Relaxed point defects in B2O3 (P3121)

Each is one defect in a periodic cell, named by the atoms that it adds and removes. Nearby atoms may have rearranged, and its site needn't be the most stable one. Unless it was free, the lattice is the bulk crystal's, which may come from another functional.

B in place of one O atom (B49O71, charge +3), loosely relaxed in r2SCAN:
120
Lattice="0 -7.5233 -8.3854 0 -7.5233 8.3854 -8.6872 -7.5233 0" pbc="T T T"
O -4.154 -10.811 -7.479
B -1.354 -8.164 -7.53
O -1.577 -9.207 -6.666
B -7.143 -14.015 -6.606
B -5.188 -10.462 -6.649
O -5.695 -11.355 -5.716
O -1.566 -11.284 -5.618
B -6.653 -14.215 -5.014
B -5.17 -12.045 -4.715
B -3.224 -8.379 -4.648
O -3.78 -9.619 -4.527
O -5.94 -13.231 -4.342
O -1.853 -5.708 -4.336
O -8.566 -16.731 -3.894
O -6.888 -15.034 -3.859
O -4.182 -11.828 -3.85
O -8.579 -12.019 -3.659
B -3.471 -10.647 -3.688
O -2.338 -7.96 -3.683
B -8.235 -15.509 -3.561
B -7.861 -10.71 -3.587
B -8.075 -18.023 -3.519
B -1.914 -6.712 -3.387
B -6.058 -14.004 -3.006
O -0.307 -6.928 -2.993
O -6.877 -18.09 -2.866
O -4.694 -6.97 -2.947
O -6.802 -10.764 -2.76
O -2.445 -10.695 -2.8
O -4.859 -14.428 -2.56
B -8.473 -13.115 -2.432
O -7.003 -13.332 -2.07
B -4.184 -6.091 -2.079
O -2.698 -6.094 -2.042
B -6.354 -17.336 -1.856
B -6.307 -9.816 -1.879
B -1.973 -9.915 -1.789
O -0.621 -2.283 -1.835
O -4.997 -17.347 -1.708
B -4.167 -13.62 -1.664
O -4.95 -9.834 -1.729
O -2.822 -13.639 -1.593
O -0.615 -9.943 -1.553
O -0.584 -5.201 -1.394
O -4.904 -5.354 -1.192
O -7.162 -16.536 -1.073
O -0.61 -12.874 -1.05
O -7.148 -9.074 -1.103
B -1.925 -5.278 -1.135
O -2.773 -9.138 -1.006
B -8.527 -9.049 -0.979
B -4.151 -16.597 -0.92
O -4.956 -12.783 -0.9
B -6.3 -12.71 -0.891
B -4.134 -9.095 -0.9
B -8.517 -16.639 -0.775
B -1.968 -12.856 -0.826
O -2.484 -4.556 -0.165
O -6.773 -19.411 -0.124
O -6.994 -11.974 -0.054
O -4.64 -8.164 -0.052
O -0.363 -0.657 -0.078
O -4.627 -15.654 -0.042
O -2.457 -11.905 0.029
O -0.338 -8.162 0.042
B -7.828 -19.43 0.761
B -5.729 -8.232 0.757
O -6.509 -7.086 0.767
B -3.508 -4.499 0.76
B -5.664 -15.704 0.856
B -7.945 -11.998 0.943
B -3.505 -11.916 0.921
O -8.529 -18.272 0.981
O -6.413 -14.565 1.026
B -1.362 -8.213 0.952
O -2.03 -14.502 1.053
O -8.629 -10.821 1.077
O -4.225 -10.752 1.064
O -2.083 -7.062 1.095
O -8.016 -20.505 1.609
O -5.879 -16.818 1.627
O -5.992 -9.248 1.626
O -3.809 -5.525 1.609
O -8.156 -13.09 1.724
O -3.757 -12.997 1.725
B -7.482 -14.288 1.85
B -5.315 -10.431 1.842
O -1.576 -9.304 1.758
B -3.112 -14.2 1.852
B -0.86 -10.46 1.866
B -3.157 -6.715 1.856
B -1.002 -2.918 1.857
O -8.009 -15.215 2.719
O -3.649 -15.087 2.741
O -5.872 -11.297 2.735
O -1.287 -11.35 2.819
O -3.73 -7.509 2.81
B -7.499 -16.023 3.682
B -5.382 -12.16 3.669
B -3.196 -8.372 3.734
B -1.018 -4.577 3.717
O -6.04 -13.368 3.812
B -1.051 -12.178 3.819
O -8.13 -17.258 3.908
O -3.88 -9.554 3.919
O -1.634 -5.784 3.909
O -6.457 -15.65 4.485
O -4.337 -11.827 4.514
O -8.654 -11.658 4.489
O -2.121 -8.044 4.521
B -5.785 -14.455 4.594
B -3.614 -10.665 4.672
B -1.384 -6.889 4.678
O -2.507 -10.731 5.504
O -0.332 -6.938 5.55
B -2.001 -9.826 6.41
B -8.506 -13.593 6.466
O -7.127 -13.527 6.548
O -2.795 -9.11 7.264
B -6.294 -12.81 7.358

B in place of one O atom (B49O71, charge +5), loosely relaxed in r2SCAN:
120
Lattice="0 -7.5233 -8.3854 0 -7.5233 8.3854 -8.6872 -7.5233 0" pbc="T T T"
B -1.222 -7.942 -7.613
O -4.153 -10.653 -7.327
O -1.155 -9.1 -6.617
O -7.742 -12.702 -6.371
B -6.694 -13.494 -6.129
O -5.742 -11.136 -5.617
O -1.326 -10.855 -5.437
B -0.887 -9.326 -5.166
O -8.113 -17.035 -4.779
O -5.934 -13.294 -4.837
B -5.258 -11.977 -4.724
B -3.153 -8.476 -4.745
O -1.426 -6.005 -4.659
O -1.649 -8.414 -4.358
O -6.392 -15.512 -4.332
O -3.842 -9.525 -4.329
B -5.601 -14.431 -3.999
O -8.636 -11.867 -3.807
O -4.331 -11.789 -3.771
B -1.124 -7.013 -3.844
B -7.933 -10.678 -3.674
B -7.858 -18.113 -3.633
B -3.65 -10.614 -3.479
O -4.743 -14.394 -3.008
O -6.825 -17.884 -2.877
O -6.856 -10.726 -2.823
O -0.409 -7.103 -2.752
O -2.542 -10.676 -2.692
O -4.703 -6.991 -2.714
B -4.227 -13.546 -2.02
B -8.562 -13.671 -1.872
O -2.874 -13.527 -1.851
B -6.357 -9.817 -1.942
B -6.34 -17.187 -1.769
O -7.203 -13.65 -1.826
B -4.225 -6.053 -1.839
O -4.986 -17.179 -1.666
O -4.981 -9.801 -1.749
B -2.046 -9.84 -1.709
O -2.863 -6.029 -1.664
O -0.678 -9.775 -1.627
O -5.042 -12.867 -1.181
O -0.75 -12.788 -1.054
B -8.491 -8.958 -1.055
O -7.138 -9.045 -1.118
B -6.394 -12.883 -1.018
B -2.118 -12.769 -0.976
O -0.656 -5.403 -1.039
O -7.191 -16.559 -0.928
O -2.875 -9.088 -0.913
B -2.026 -5.316 -0.866
B -8.565 -16.563 -0.766
B -4.137 -16.468 -0.841
B -4.244 -9.095 -0.835
O -0.287 -0.495 -0.151
O -6.902 -12.022 -0.096
O -2.687 -11.9 -0.07
O -6.889 -19.34 -0.012
O -4.618 -15.527 0.026
O -4.819 -8.28 0.137
O -0.388 -8.136 0.107
O -2.464 -4.377 0.052
B -7.981 -12.127 0.699
O -0.043 -3.412 0.763
B -5.696 -15.57 0.879
B -3.643 -11.952 0.882
B -3.558 -4.362 0.873
B -7.825 -19.28 0.971
B -1.428 -8.154 0.991
O -8.672 -18.23 1.068
O -2.033 -14.457 1.069
O -6.441 -14.448 1.061
O -4.428 -10.805 1.107
B -5.691 -8.117 1.102
O -2.137 -6.976 1.116
O -6.341 -6.983 1.455
B -0.931 -2.994 1.589
O -5.92 -16.662 1.675
O -8.229 -13.039 1.671
O -3.817 -13.012 1.74
O -3.876 -5.429 1.684
B -5.239 -17.815 1.816
O -1.702 -9.229 1.808
B -7.517 -14.216 1.881
B -3.113 -14.16 1.879
B -1.016 -10.411 1.939
B -3.216 -6.636 1.862
B -5.376 -10.574 2.012
O -6.128 -9.246 1.986
O -7.999 -15.061 2.824
O -3.585 -15.064 2.817
O -1.504 -11.366 2.798
O -3.796 -7.501 2.77
O -5.932 -11.307 2.972
B -6.83 -8.889 3.22
B -3.15 -8.374 3.645
B -7.5 -15.948 3.736
B -0.926 -12.198 3.693
B -5.311 -12.224 3.841
O -1.648 -5.624 3.818
B -0.951 -4.499 3.821
O -8.167 -17.148 3.87
O -3.809 -9.569 3.856
O -5.979 -13.389 3.988
O -2.094 -7.947 4.398
O -4.22 -11.838 4.55
O -6.453 -15.649 4.582
O -8.613 -11.681 4.643
B -1.403 -6.79 4.611
B -3.535 -10.642 4.685
B -5.748 -14.493 4.781
O -0.387 -6.793 5.509
O -2.535 -10.627 5.597
B -8.606 -13.498 6.5
B -2.011 -9.753 6.491
O -0.637 -9.702 6.563
O -7.237 -13.463 6.664
O -5.043 -12.798 7.339
O -2.77 -9.031 7.392
B -6.41 -12.721 7.457

B in place of one O atom (B49O71, charge -1), loosely relaxed in r2SCAN:
120
Lattice="0 -7.5233 -8.3854 0 -7.5233 8.3854 -8.6872 -7.5233 0" pbc="T T T"
O -4.478 -10.873 -7.566
B -1.332 -8.169 -7.487
O -1.632 -9.254 -6.712
B -7.594 -13.961 -6.343
O -5.807 -11.273 -5.603
O -1.484 -11.294 -5.6
O -8.112 -14.903 -5.473
B -7.517 -15.837 -4.671
B -5.27 -12.141 -4.71
B -3.097 -8.402 -4.693
O -1.615 -5.792 -4.55
O -8.148 -17.05 -4.536
O -5.96 -13.313 -4.508
O -3.743 -9.596 -4.522
O -6.411 -15.561 -3.907
O -4.177 -11.856 -3.932
O -8.58 -11.808 -3.889
O -2.05 -8.046 -3.886
B -3.464 -10.696 -3.764
B -7.858 -18.132 -3.739
B -5.701 -14.407 -3.725
B -7.868 -10.656 -3.71
B -1.36 -6.862 -3.735
O -2.417 -10.748 -2.881
O -6.832 -18.145 -2.844
O -4.681 -14.447 -2.818
O -6.839 -10.706 -2.809
O -0.355 -6.884 -2.808
O -4.781 -6.852 -2.615
B -1.94 -9.856 -1.963
B -6.354 -17.32 -1.879
B -4.19 -13.572 -1.895
B -8.548 -13.532 -1.89
B -6.328 -9.812 -1.911
O -4.96 -9.812 -1.776
O -0.587 -9.806 -1.758
O -2.803 -6.037 -1.761
O -4.987 -17.279 -1.733
O -2.83 -13.569 -1.716
O -7.182 -13.534 -1.725
B -4.176 -6.005 -1.739
O -0.634 -2.238 -1.707
O -2.756 -9.118 -1.166
O -5.003 -12.813 -1.089
O -0.657 -12.839 -1.05
O -7.129 -9.066 -1.084
O -0.658 -5.251 -1.072
O -7.157 -16.571 -1.043
B -4.108 -9.116 -0.955
B -8.525 -16.56 -0.899
B -4.182 -16.566 -0.886
B -6.365 -12.788 -0.918
B -2.009 -12.82 -0.906
B -8.491 -9.028 -0.901
B -2.031 -5.256 -0.931
O -4.871 -5.258 -0.787
O -4.668 -15.655 0.012
O -6.849 -11.898 -0.003
O -2.51 -11.915 -0.009
O -4.513 -8.312 0.038
O -0.378 -8.13 -0.023
O -2.61 -4.422 -0.047
O -0.273 -0.615 0.027
O -6.98 -19.372 0.099
B -3.942 -4.621 0.447
B -5.706 -15.684 0.903
B -3.521 -11.953 0.905
B -7.895 -11.933 0.88
B -5.614 -8.22 0.852
B -1.416 -8.107 0.874
B -6.439 -6.77 0.86
B -7.958 -19.31 1.018
O -8.617 -10.778 1.026
O -2.125 -6.944 1.007
O -8.657 -18.127 1.105
O -6.399 -14.505 1.067
O -2.028 -14.52 1.067
O -4.219 -10.796 1.085
O -4.053 -5.615 1.496
O -5.966 -16.756 1.704
O -8.134 -13.007 1.695
O -3.776 -13.035 1.698
O -5.945 -9.282 1.676
O -1.696 -9.141 1.733
B -5.366 -18.001 1.756
B -3.234 -6.665 1.787
B -0.99 -2.935 1.838
B -7.45 -14.183 1.883
B -3.101 -14.212 1.868
B -5.286 -10.461 1.878
B -1.028 -10.322 1.918
O -8.301 -20.29 1.962
O -3.636 -15.073 2.778
O -7.952 -15.027 2.825
O -5.815 -11.308 2.809
O -1.54 -11.189 2.838
O -3.63 -7.471 2.819
B -0.929 -12.131 3.642
B -3.084 -8.348 3.712
B -0.921 -4.613 3.701
B -7.441 -15.886 3.755
B -5.294 -12.132 3.764
O -8.105 -17.079 3.894
O -3.755 -9.54 3.885
O -1.573 -5.799 3.898
O -5.96 -13.314 3.965
O -8.531 -11.792 4.47
O -4.221 -11.79 4.54
O -2.02 -8.041 4.525
O -6.413 -15.556 4.599
B -3.509 -10.623 4.686
B -1.306 -6.875 4.698
B -5.754 -14.363 4.822
O -2.486 -10.659 5.591
O -0.274 -6.906 5.59
B -8.464 -13.557 6.546
B -2.001 -9.79 6.518
O -7.136 -13.529 6.77
O -2.812 -9.056 7.344
B -6.448 -13.134 8.011

B in place of one O atom (B49O71, charge -3), loosely relaxed in r2SCAN:
120
Lattice="0 -7.5233 -8.3854 0 -7.5233 8.3854 -8.6872 -7.5233 0" pbc="T T T"
O -4.214 -10.733 -7.277
B -0.914 -7.974 -6.929
O -1.613 -9.274 -6.576
B -7.626 -14.062 -6.472
B -5.25 -10.415 -6.439
B -8.502 -15.048 -5.589
O -5.799 -11.297 -5.555
B -7.622 -16.033 -4.71
B -3.037 -8.415 -4.74
B -5.291 -12.195 -4.643
O -3.779 -9.609 -4.552
O -1.612 -5.769 -4.605
O -5.954 -13.37 -4.469
O -8.098 -17.334 -4.437
B -0.911 -7.068 -4.25
O -1.977 -8.121 -3.996
O -6.487 -15.668 -3.878
O -4.218 -11.851 -3.856
O -8.555 -11.812 -3.946
B -5.802 -14.51 -3.702
B -7.871 -10.668 -3.725
B -3.533 -10.658 -3.725
B -7.86 -18.35 -3.622
O -0.317 -6.923 -2.877
O -4.746 -14.522 -2.783
O -6.862 -10.684 -2.797
O -2.549 -10.66 -2.777
O -4.702 -6.908 -2.79
O -6.86 -18.353 -2.684
B -8.581 -13.584 -1.983
B -6.395 -17.359 -1.867
B -4.25 -13.619 -1.886
B -6.405 -9.787 -1.868
B -2.07 -9.718 -1.913
B -4.211 -6.025 -1.873
O -5.033 -17.317 -1.701
O -2.882 -13.604 -1.699
O -7.201 -13.524 -1.727
O -5.037 -9.746 -1.701
O -0.711 -9.728 -1.714
O -2.87 -6.025 -1.674
O -0.678 -2.241 -1.671
O -7.206 -16.542 -1.121
O -5.036 -12.819 -1.096
O -0.71 -12.836 -1.085
O -7.201 -9.042 -1.069
O -2.883 -8.962 -1.1
O -0.68 -5.281 -1.125
B -8.566 -16.483 -0.953
B -4.21 -16.543 -0.923
B -6.404 -12.78 -0.928
B -2.069 -12.848 -0.886
B -4.25 -8.948 -0.911
B -2.026 -5.259 -0.928
B -8.582 -8.983 -0.812
O -6.859 -19.262 -0.109
O -4.703 -15.66 -0.006
O -6.863 -11.884 0.002
O -2.548 -11.909 -0.019
O -4.747 -8.047 -0.012
O -0.351 -8.048 -0.042
O -2.514 -4.357 -0.005
O -0.318 -0.599 0.083
B -7.861 -19.268 0.826
B -7.872 -11.899 0.929
B -3.533 -11.912 0.928
B -5.804 -8.061 0.905
B -1.365 -8.081 0.867
B -3.507 -4.37 0.923
O -8.572 -18.09 0.99
B -5.658 -15.672 0.953
O -6.367 -14.506 1.114
O -4.219 -10.719 1.059
O -6.491 -6.904 1.082
O -2.06 -6.917 1.07
O -1.979 -14.446 1.202
O -8.557 -10.755 1.15
O -8.105 -20.285 1.638
O -8.109 -13.005 1.715
O -5.956 -9.202 1.671
O -1.635 -9.152 1.67
O -3.778 -5.447 1.735
O -5.918 -16.745 1.769
O -3.781 -12.96 1.755
B -5.292 -10.376 1.847
B -0.943 -10.335 1.834
B -7.438 -14.177 1.893
B -3.04 -14.154 1.946
B -3.118 -6.635 1.893
B -0.944 -2.886 1.974
O -7.986 -15.046 2.795
O -3.674 -15.046 2.796
O -5.798 -11.273 2.759
O -1.451 -11.183 2.753
O -3.624 -7.523 2.796
O -1.452 -3.862 2.837
B -5.248 -12.153 3.644
B -0.943 -12.158 3.616
B -7.438 -15.914 3.696
B -3.116 -8.41 3.698
O -5.917 -13.347 3.82
B -0.943 -4.709 3.756
O -8.108 -17.087 3.873
O -3.776 -9.599 3.855
O -1.632 -5.894 3.92
O -6.366 -15.587 4.476
O -4.213 -11.835 4.482
O -2.057 -8.129 4.521
B -5.658 -14.42 4.636
O -8.573 -12.003 4.601
B -3.506 -10.676 4.667
B -1.364 -6.965 4.723
O -2.513 -10.689 5.595
O -0.349 -6.998 5.632
B -8.565 -13.607 6.542
B -2.025 -9.787 6.517
O -7.206 -13.548 6.712
O -5.032 -12.775 7.292
O -2.869 -9.02 7.263
B -6.394 -12.733 7.458

B in place of one O atom (B49O71, charge +2, atomic moments summing to 0.6 μB), loosely relaxed in r2SCAN:
120
Lattice="0 -7.5233 -8.3854 0 -7.5233 8.3854 -8.6872 -7.5233 0" pbc="T T T"
O -4.175 -10.831 -7.465
B -1.364 -8.164 -7.53
O -7.994 -12.998 -6.767
O -1.612 -9.228 -6.707
B -7.153 -14.068 -6.565
B -5.214 -10.493 -6.637
O -5.747 -11.385 -5.722
O -1.6 -11.296 -5.648
B -6.87 -14.295 -4.943
B -5.312 -12.069 -4.667
B -3.218 -8.388 -4.636
O -3.813 -9.614 -4.514
O -1.824 -5.732 -4.36
O -6.139 -13.183 -4.267
O -8.547 -16.673 -4.103
B -8.156 -15.395 -3.855
O -4.289 -11.823 -3.829
O -6.701 -15.185 -3.735
B -3.54 -10.665 -3.687
O -2.299 -7.988 -3.693
B -8.076 -17.912 -3.639
O -8.599 -11.998 -3.637
B -7.885 -10.721 -3.567
B -1.788 -6.759 -3.436
O -6.885 -17.998 -2.956
B -6.039 -14.04 -3.02
O -0.285 -6.936 -2.979
O -4.672 -6.98 -2.934
O -2.494 -10.717 -2.813
O -6.823 -10.769 -2.735
O -4.785 -14.347 -2.595
B -8.466 -13.202 -2.358
B -4.148 -6.095 -2.069
O -7.003 -13.393 -2.006
O -2.686 -6.093 -2.018
B -6.365 -17.294 -1.919
B -1.99 -9.884 -1.854
B -6.325 -9.819 -1.868
O -5 -17.315 -1.758
O -0.633 -2.277 -1.813
B -4.14 -13.547 -1.686
O -0.626 -9.878 -1.656
O -4.966 -9.83 -1.722
O -2.792 -13.572 -1.594
O -0.575 -5.228 -1.343
O -4.884 -5.359 -1.189
O -7.158 -16.563 -1.063
O -7.159 -9.065 -1.099
B -1.924 -5.291 -1.111
O -0.581 -12.842 -1.041
O -2.783 -9.123 -1.045
B -8.534 -9.04 -0.967
B -4.171 -16.582 -0.942
O -4.945 -12.756 -0.889
B -6.297 -12.728 -0.882
B -4.141 -9.088 -0.904
B -8.522 -16.615 -0.843
B -1.938 -12.815 -0.814
O -2.48 -4.541 -0.152
O -6.746 -19.425 -0.109
O -0.364 -0.642 -0.069
O -4.651 -15.668 -0.041
O -6.975 -11.979 -0.031
O -4.635 -8.176 -0.033
O -0.337 -8.174 0.02
O -2.422 -11.891 0.069
B -7.802 -19.453 0.778
B -5.731 -8.244 0.777
O -6.514 -7.114 0.783
B -3.515 -4.51 0.765
B -5.68 -15.726 0.863
B -7.942 -12.003 0.948
B -3.484 -11.913 0.944
B -1.354 -8.229 0.932
O -8.52 -18.297 0.976
O -6.42 -14.581 1.043
O -2.034 -14.502 1.062
O -8.629 -10.827 1.084
O -4.202 -10.752 1.085
O -2.072 -7.076 1.079
O -5.888 -16.834 1.644
O -5.994 -9.278 1.624
O -3.81 -5.55 1.591
O -8.159 -13.097 1.729
O -3.75 -12.998 1.737
O -1.562 -9.319 1.74
B -5.306 -10.444 1.849
B -3.15 -6.731 1.841
B -1.022 -2.927 1.84
B -7.487 -14.295 1.863
B -3.107 -14.202 1.868
B -0.849 -10.48 1.855
O -8.01 -15.213 2.743
O -5.861 -11.32 2.734
O -3.643 -15.089 2.756
O -1.277 -11.353 2.823
O -3.699 -7.522 2.803
B -7.499 -16.023 3.707
B -5.374 -12.165 3.682
B -3.18 -8.365 3.741
B -1.027 -4.543 3.713
O -6.028 -13.373 3.834
B -1.019 -12.192 3.816
O -8.135 -17.249 3.935
O -3.852 -9.556 3.919
O -1.632 -5.754 3.937
O -8.66 -11.589 4.447
O -6.452 -15.649 4.505
O -4.331 -11.824 4.523
O -2.112 -8.023 4.539
B -5.767 -14.46 4.616
B -3.608 -10.661 4.684
B -1.382 -6.862 4.697
O -2.512 -10.729 5.526
O -0.322 -6.916 5.564
B -2.011 -9.822 6.426
B -8.487 -13.569 6.474
O -7.109 -13.518 6.549
O -2.809 -9.092 7.264
B -6.27 -12.813 7.37

B in place of one O atom (B49O71, charge +4, atomic moments summing to 0.6 μB), loosely relaxed in r2SCAN:
120
Lattice="0 -7.5233 -8.3854 0 -7.5233 8.3854 -8.6872 -7.5233 0" pbc="T T T"
B -1.194 -7.907 -7.566
O -4.168 -10.684 -7.337
O -1.12 -9.049 -6.571
O -7.849 -12.891 -6.348
B -6.81 -13.726 -6.102
O -5.801 -11.236 -5.675
O -1.332 -10.818 -5.42
B -6.98 -16.046 -5.221
B -0.868 -9.288 -5.104
O -5.962 -13.391 -4.805
B -5.297 -12.079 -4.78
B -3.18 -8.473 -4.765
O -8.143 -16.961 -4.718
O -1.5 -5.985 -4.602
O -3.859 -9.545 -4.384
O -1.698 -8.394 -4.328
O -6.242 -15.647 -4.152
B -5.611 -14.476 -3.901
O -8.646 -11.867 -3.806
O -4.352 -11.82 -3.841
B -1.163 -7.008 -3.823
B -7.817 -18.083 -3.716
B -7.942 -10.679 -3.678
B -3.66 -10.656 -3.562
O -4.691 -14.364 -2.954
O -6.81 -17.955 -2.893
O -6.876 -10.723 -2.819
O -2.553 -10.709 -2.761
O -0.378 -7.107 -2.776
O -4.717 -6.974 -2.752
B -4.214 -13.521 -1.972
B -8.546 -13.674 -1.89
B -6.367 -9.814 -1.943
B -4.227 -6.057 -1.861
B -6.332 -17.203 -1.838
O -7.187 -13.638 -1.824
O -2.862 -13.486 -1.777
B -2.048 -9.863 -1.786
O -4.991 -9.811 -1.774
O -4.98 -17.192 -1.689
O -0.678 -9.811 -1.69
O -2.858 -6.051 -1.712
O -5.043 -12.826 -1.151
O -7.141 -9.024 -1.127
O -0.658 -5.411 -1.066
O -7.191 -16.578 -0.992
O -2.779 -16.548 -0.997
B -6.396 -12.859 -1.009
O -0.739 -12.752 -1.005
O -2.863 -9.106 -0.993
B -8.495 -8.938 -1.043
O -5.027 -5.294 -1.04
B -4.149 -16.476 -0.857
B -2.11 -12.727 -0.907
B -4.231 -9.106 -0.875
B -2.032 -5.325 -0.909
B -8.562 -16.591 -0.838
O -6.92 -12.001 -0.093
O -0.294 -0.475 -0.138
O -4.636 -15.556 0.03
O -2.678 -11.845 -0.011
O -2.487 -4.389 -0.008
O -6.857 -19.428 0.095
O -4.767 -8.297 0.094
O -0.383 -8.184 0.057
B -7.992 -12.112 0.709
O -0.071 -3.406 0.775
B -5.709 -15.613 0.884
B -3.653 -11.89 0.937
B -3.54 -4.378 0.861
B -1.41 -8.191 0.954
B -7.827 -19.403 1.053
O -8.628 -18.307 1.142
O -6.45 -14.482 1.066
O -2.017 -14.424 1.105
B -5.657 -8.099 1.052
O -2.106 -7.004 1.077
O -4.426 -10.748 1.172
O -6.164 -6.867 1.292
B -0.896 -2.938 1.638
O -5.944 -16.713 1.669
O -8.24 -13.05 1.656
O -3.789 -5.422 1.716
B -5.274 -17.881 1.796
O -3.823 -12.985 1.757
O -1.672 -9.259 1.779
B -7.529 -14.225 1.871
B -3.119 -14.132 1.892
B -1.003 -10.447 1.948
B -3.158 -6.644 1.859
O -6.11 -9.142 1.974
B -5.398 -10.453 2.062
O -8.03 -15.064 2.811
O -3.612 -15.059 2.799
O -1.537 -11.364 2.825
O -3.73 -7.505 2.763
O -5.963 -11.25 2.978
B -7.519 -15.942 3.726
B -0.959 -12.199 3.718
B -3.118 -8.361 3.66
B -5.341 -12.17 3.829
O -1.637 -5.601 3.833
B -0.929 -4.478 3.816
O -8.181 -17.144 3.873
O -3.76 -9.565 3.853
O -6.005 -13.349 3.97
O -2.07 -7.928 4.427
O -4.236 -11.817 4.543
O -6.468 -15.62 4.554
O -8.548 -11.687 4.572
B -1.395 -6.76 4.633
B -5.766 -14.457 4.749
B -3.529 -10.636 4.688
O -0.393 -6.753 5.545
O -2.53 -10.636 5.608
B -8.604 -13.466 6.54
B -2.016 -9.749 6.497
O -0.641 -9.689 6.58
O -7.236 -13.461 6.701
B -6.394 -12.762 7.521

B in place of one O atom (B49O71, charge -2, atomic moments summing to 0.5 μB), loosely relaxed in r2SCAN:
120
Lattice="0 -7.5233 -8.3854 0 -7.5233 8.3854 -8.6872 -7.5233 0" pbc="T T T"
O -4.467 -10.841 -7.571
B -1.367 -8.193 -7.521
O -1.646 -9.267 -6.714
B -7.643 -14.014 -6.366
O -5.786 -11.275 -5.597
O -1.48 -11.297 -5.592
O -8.148 -14.918 -5.43
B -7.515 -15.842 -4.664
B -5.249 -12.149 -4.705
B -3.092 -8.395 -4.691
O -1.515 -5.844 -4.69
O -8.142 -17.063 -4.523
O -5.943 -13.3 -4.459
O -3.745 -9.585 -4.512
O -8.49 -11.854 -4.005
O -6.401 -15.567 -3.907
O -4.155 -11.85 -3.928
O -2.038 -8.041 -3.9
B -7.827 -10.702 -3.761
B -1.311 -6.864 -3.818
B -7.859 -18.142 -3.732
B -5.692 -14.412 -3.717
B -3.467 -10.682 -3.748
O -2.434 -10.721 -2.85
O -6.847 -18.159 -2.824
O -4.671 -14.474 -2.803
O -6.819 -10.735 -2.828
O -0.352 -6.868 -2.836
O -4.79 -6.826 -2.577
B -6.369 -17.329 -1.866
B -4.191 -13.587 -1.888
B -8.547 -13.522 -1.92
B -6.346 -9.826 -1.922
B -1.974 -9.826 -1.925
O -4.981 -9.798 -1.758
O -5.006 -17.295 -1.724
O -2.832 -13.574 -1.707
O -7.181 -13.544 -1.733
O -0.617 -9.789 -1.726
B -4.17 -5.997 -1.687
O -2.795 -6.036 -1.745
O -0.657 -2.291 -1.748
O -5.007 -12.821 -1.093
O -7.174 -9.093 -1.12
O -2.792 -9.089 -1.133
O -0.646 -5.231 -1.102
O -7.17 -16.571 -1.036
O -0.666 -12.835 -1.044
B -4.192 -16.59 -0.882
B -8.537 -16.55 -0.882
B -6.37 -12.792 -0.927
B -2.014 -12.819 -0.899
B -8.53 -9.061 -0.945
B -4.157 -9.079 -0.918
B -2.019 -5.231 -0.948
O -4.83 -5.255 -0.722
O -2.584 -4.375 -0.075
O -4.672 -15.663 0.009
O -6.856 -11.907 -0.009
O -2.519 -11.909 -0.008
O -0.374 -8.108 -0.011
O -0.365 -0.658 -0.047
O -4.568 -8.284 0.067
O -7.024 -19.379 0.155
B -3.912 -4.599 0.46
B -5.696 -15.685 0.915
B -7.895 -11.938 0.879
B -3.524 -11.939 0.916
B -5.703 -8.168 0.886
B -1.425 -8.087 0.875
B -6.544 -6.787 0.888
O -2.051 -14.535 1.048
O -8.621 -10.787 1.027
O -2.115 -6.923 1.009
B -7.99 -19.279 1.071
O -8.647 -18.074 1.114
O -6.386 -14.505 1.08
O -4.226 -10.788 1.094
O -3.926 -5.505 1.578
O -5.956 -16.751 1.721
O -8.13 -13.013 1.698
O -3.769 -13.026 1.709
O -5.959 -9.278 1.718
O -1.715 -9.122 1.73
B -5.352 -18 1.764
B -3.204 -6.616 1.817
B -0.996 -2.942 1.836
B -7.439 -14.184 1.896
B -3.094 -14.204 1.877
B -5.299 -10.442 1.886
B -1.043 -10.3 1.911
O -8.38 -20.25 2.051
O -3.639 -15.067 2.781
O -7.935 -15.022 2.844
O -5.836 -11.33 2.792
O -1.513 -11.202 2.797
O -3.604 -7.443 2.836
B -0.711 -12.242 3.356
B -5.295 -12.145 3.739
B -3.064 -8.345 3.699
B -0.92 -4.619 3.705
B -7.42 -15.891 3.77
O -3.728 -9.546 3.848
O -8.071 -17.088 3.886
O -1.566 -5.808 3.9
O -5.963 -13.319 3.976
O -8.534 -11.801 4.477
O -4.201 -11.807 4.48
O -2 -8.051 4.524
O -6.403 -15.552 4.625
B -3.485 -10.646 4.63
B -1.293 -6.882 4.703
B -5.755 -14.35 4.855
O -2.506 -10.685 5.57
O -0.267 -6.901 5.601
B -2.021 -9.825 6.498
B -8.457 -13.545 6.556
O -7.135 -13.478 6.774
O -2.827 -9.085 7.328
B -6.516 -13.158 8.088
